Relaxed structures from a DFT study of gaseous SiH2(tBu); name: (tert-butyl)dihydridosilicon

They can include metastable forms and fragments. An ion may have rearranged or come apart. Learned potentials proposed many of the starting structures.

The neutral form of SiH2(tBu) (4 C, 11 H and 1 Si atoms, doublet), relaxed in ωB97X-D3(BJ):
16
pbc="F F F"
Si 0.05 1.419 -1.303
H -0.942 2.472 -0.924
H 1.419 2.021 -1.324
C 0.317 0.502 1.307
C -0.023 -0.038 -0.093
C 1.005 -1.103 -0.506
C -1.438 -0.637 -0.093
H -0.401 1.273 1.631
H 1.326 0.943 1.339
H 0.286 -0.318 2.048
H 0.782 -1.515 -1.503
H 1 -1.941 0.214
H 2.027 -0.69 -0.532
H -1.506 -1.463 0.638
H -1.707 -1.041 -1.082
H -2.195 0.115 0.182

The cation of SiH2(tBu) (4 C, 11 H and 1 Si atoms, charge +1, singlet), relaxed in ωB97X-D3(BJ):
16
pbc="F F F"
Si 0.271 1.495 -0.782
H -0.791 2.513 -0.802
H 1.641 1.905 -1.125
C 0.307 0.593 1.181
C -0.063 -0.168 -0.157
C 0.951 -1.261 -0.498
C -1.517 -0.641 -0.169
H -0.537 0.63 1.882
H 0.572 1.713 1.088
H 1.219 0.195 1.645
H 0.722 -1.7 -1.48
H 0.897 -2.065 0.253
H 1.986 -0.885 -0.522
H -1.66 -1.423 0.594
H -1.77 -1.073 -1.148
H -2.228 0.173 0.041

The anion of SiH2(tBu) (4 C, 11 H and 1 Si atoms, charge -1, singlet), relaxed in ωB97X-D3(BJ):
16
pbc="F F F"
Si -0.467 1.688 -1.069
H 0.989 2.204 -1.127
H -0.416 0.982 -2.442
C 0.197 0.532 1.46
C -0.095 0.085 0.023
C 1.097 -0.726 -0.498
C -1.343 -0.806 0.02
H -0.649 1.107 1.875
H 1.087 1.185 1.496
H 0.385 -0.334 2.13
H 0.92 -1.065 -1.532
H 1.292 -1.626 0.13
H 2.014 -0.114 -0.51
H -1.202 -1.714 0.646
H -1.587 -1.139 -1.004
H -2.221 -0.259 0.404

The neutral form of SiH(tBu) (4 C, 10 H and 1 Si atoms, singlet), relaxed in ωB97X-D3(BJ):
15
pbc="F F F"
Si 0.055 1.447 -1.427
H -0.252 0.443 -2.533
C -0.09 0.847 1.369
C -0.127 0.195 -0.016
C -1.193 -0.895 -0.096
C 1.273 -0.313 -0.437
H 0.141 0.105 2.155
H 0.67 1.645 1.423
H -1.063 1.304 1.614
H -1.205 -1.375 -1.087
H -2.196 -0.476 0.086
H -1.023 -1.68 0.665
H 1.229 -1.278 -0.957
H 1.799 0.39 -1.163
H 1.981 -0.359 0.404

The cation of SiH(tBu) (4 C, 10 H and 1 Si atoms, charge +1, doublet), relaxed in ωB97X-D3(BJ):
15
pbc="F F F"
Si 0.044 1.246 -1.442
H -0.137 0.574 -2.762
C -0.101 0.865 1.41
C -0.144 0.182 0.046
C -1.221 -0.894 -0.083
C 1.275 -0.308 -0.437
H 0.124 0.115 2.186
H 0.667 1.653 1.462
H -1.075 1.316 1.647
H -1.282 -1.321 -1.096
H -2.207 -0.493 0.191
H -0.985 -1.717 0.613
H 1.249 -1.309 -0.888
H 1.789 0.34 -1.231
H 2.003 -0.249 0.384

The anion of SiH(tBu) (4 C, 10 H and 1 Si atoms, charge -1, doublet), relaxed in ωB97X-D3(BJ):
15
pbc="F F F"
Si -0.475 1.556 -1.498
H -0.431 0.522 -2.654
C -0.013 0.927 1.263
C -0.053 0.22 -0.097
C -1.124 -0.877 -0.057
C 1.312 -0.427 -0.362
H 0.221 0.22 2.088
H 0.751 1.724 1.273
H -0.982 1.405 1.489
H -1.171 -1.416 -1.018
H -2.124 -0.449 0.128
H -0.919 -1.622 0.745
H 1.315 -0.957 -1.329
H 2.112 0.333 -0.403
H 1.58 -1.16 0.432
